Relaxed crystal structures

LaIr5 (Imma), relaxed in r2SCAN:
{"group": "Imma", "cell": {"a": 8.376, "b": 9.366, "c": 5.447}, "sites": [["La", "4e", 0, 0.25, 0.7168], ["Ir", "4c", 0.25, 0.25, 0.25], ["Ir", "8f", 0.2773, 0, 0], ["Ir", "8h", 0, 0.0792, 0.1882]]}

TmIr (Pm-3m), no spin, relaxed in r2SCAN:
{"group": "Pm-3m", "cell": {"a": 3.355}, "sites": [["Tm", "1a", 0, 0, 0], ["Ir", "1b", 0.5, 0.5, 0.5]]}
